Relaxed point defects in SrPt2InGe (P4/nmm)

Each is one defect in a periodic cell, named by the atoms that it adds and removes. Nearby atoms may have rearranged, and its site needn't be the most stable one. Unless it was free, the lattice is the bulk crystal's, which may come from another functional.

One interstitial H atom (Ge8HIn8Pt16Sr8), relaxed in r2SCAN with the lattice free:
41
Lattice="0.0019 -8.9329 -0.0988 -4.5516 4.3477 -10.3978 18.2233 -17.6302 20.6901" pbc="T T T"
Sr -3.42 -3.435 -8.004
Sr -3.442 1.122 -7.939
H -2.714 -1.164 -7.234
In -1.083 -7.848 -5.28
In -1.164 -3.395 -5.223
Pt 1.207 -7.89 -3.677
Pt 1.101 -3.416 -3.612
Ge 1.435 -7.958 -1.197
Ge 0.851 -3.503 -1.13
Pt 3.788 -7.673 -0.078
Pt 1.516 -5.718 -0.072
Pt 3.067 -3.199 -0.024
Pt 0.793 -1.243 -0.008
Ge 3.148 -9.886 1.011
Ge 3.753 -5.407 1.009
Sr 5.693 -12.207 2.356
Sr 5.712 -7.727 2.405
Pt 3.374 -9.951 3.5
Pt 3.445 -5.491 3.534
In 5.71 -14.455 5.027
In 8.009 -12.21 5.104
In 5.666 -9.982 5.112
In 7.93 -7.734 5.153
Pt 10.209 -16.713 6.669
Pt 10.317 -12.222 6.715
Sr 7.938 -14.462 7.811
Sr 8.001 -9.994 7.853
Ge 9.981 -16.776 9.149
Ge 10.549 -12.307 9.195
Pt 12.891 -20.94 10.201
Pt 10.642 -18.993 10.232
Pt 12.189 -16.469 10.271
Pt 9.904 -14.528 10.28
Ge 12.848 -18.692 11.356
Ge 12.243 -14.22 11.397
Pt 12.575 -18.771 13.834
Pt 12.474 -14.305 13.884
In 14.767 -14.333 15.499
In 14.79 -18.801 15.556
Sr 17.099 -23.265 18.14
Sr 17.088 -18.802 18.204

One Pt vacancy (Ge10In10Pt19Sr10), relaxed in r2SCAN:
49
Lattice="-4.4614 -8.9229 0 -8.9229 4.4614 0 0 8.9229 -10.6668" pbc="T T T"
Pt -7.573 7.607 -10.656
Pt -3.343 7.805 -10.658
Pt -5.55 9.78 -10.656
Pt -10.063 10.302 -10.652
Pt -8.044 12.483 -10.642
Ge -10.239 3.186 -9.591
Ge -5.563 3.341 -9.61
Ge -9.839 7.957 -9.606
Ge -5.474 7.714 -9.276
Ge -1.218 7.897 -9.255
Sr -3.303 1.221 -8.263
Sr -7.852 5.475 -8.287
Sr -7.849 1.153 -8.094
Sr -3.306 5.555 -8.091
Sr -7.81 10.032 -8.142
Pt -10.039 3.354 -7.1
Pt -5.596 3.38 -7.088
Pt -9.996 7.787 -7.122
Pt -5.567 7.729 -6.856
Pt -5.611 -1.086 -6.83
In -3.308 -1.086 -5.392
In -3.342 3.37 -5.402
In -10.001 5.588 -5.397
In -5.601 -3.409 -5.331
In -9.989 1.128 -5.347
In -5.619 1.198 -5.321
In -7.816 3.389 -5.342
In -7.826 7.746 -5.337
In -7.828 -1.137 -5.219
In -5.597 5.509 -5.243
Pt -3.316 -3.361 -3.82
Pt -3.341 1.161 -3.809
Pt -7.819 -3.423 -3.565
Pt -7.812 1.158 -3.597
Pt -7.828 5.595 -3.544
Sr -5.598 -1.173 -2.594
Sr -9.998 3.401 -2.582
Sr -5.584 -5.587 -2.496
Sr -9.952 -1.166 -2.406
Sr -5.676 3.394 -2.378
Ge -3.244 -3.23 -1.403
Ge -3.445 1.002 -1.392
Ge -7.656 -3.531 -1.067
Ge -12.424 -3.143 -1.052
Ge -7.809 1.115 -1.079
Pt -5.843 -7.852 -0.01
Pt -8.029 -5.807 -0.023
Pt -3.122 -5.328 -0.023
Pt -5.312 -3.311 -0.02

One In vacancy (Ge10In9Pt20Sr10), relaxed in r2SCAN:
49
Lattice="-4.4614 -8.9229 0 -8.9229 4.4614 0 0 8.9229 -10.6668" pbc="T T T"
Pt -5.566 5.595 -10.657
Pt -5.63 9.83 -10.652
Pt -5.382 1.499 -10.621
Pt -7.669 3.455 -10.63
Pt -3.333 3.535 -10.642
Pt -3.53 7.792 -10.629
Pt -7.888 11.912 -10.58
Ge -10.031 3.305 -9.621
Ge -9.958 7.866 -9.601
Ge -1.18 8.026 -9.547
Ge -5.52 3.535 -9.265
Ge -5.609 7.719 -9.248
Sr -3.206 1.115 -8.196
Sr -7.777 1.174 -8.16
Sr -3.291 5.627 -8.068
Sr -7.804 10.026 -8.123
Sr -7.919 5.571 -8.012
Pt -9.998 3.246 -7.128
Pt -10.008 7.915 -7.117
Pt -5.509 -1.055 -7.019
Pt -5.56 3.338 -6.846
Pt -5.606 7.861 -6.819
In -5.511 -3.305 -5.377
In -7.762 -1.069 -5.331
In -3.187 -0.952 -5.346
In -5.54 1.119 -5.306
In -10.005 1.179 -5.272
In -3.188 3.179 -5.344
In -7.899 3.447 -5.259
In -5.596 5.563 -5.299
In -7.918 7.704 -5.275
Pt -7.775 -3.404 -3.849
Pt -3.325 -3.29 -3.764
Pt -7.779 1.138 -3.638
Pt -3.406 1.114 -3.49
Pt -7.662 5.572 -3.46
Sr -5.518 -5.672 -2.574
Sr -5.537 -1.089 -2.575
Sr -10.055 -1.129 -2.498
Sr -5.569 3.276 -2.431
Sr -9.995 3.479 -2.433
Ge -7.642 -3.394 -1.426
Ge -3.442 -3.275 -1.333
Ge -7.935 0.895 -1.167
Ge -12.074 -3.406 -0.961
Ge -3.254 1.139 -1.005
Pt -9.691 -3.341 -0.007
Pt -7.657 -1.306 -0.01
Pt -10.282 1.268 -0.009
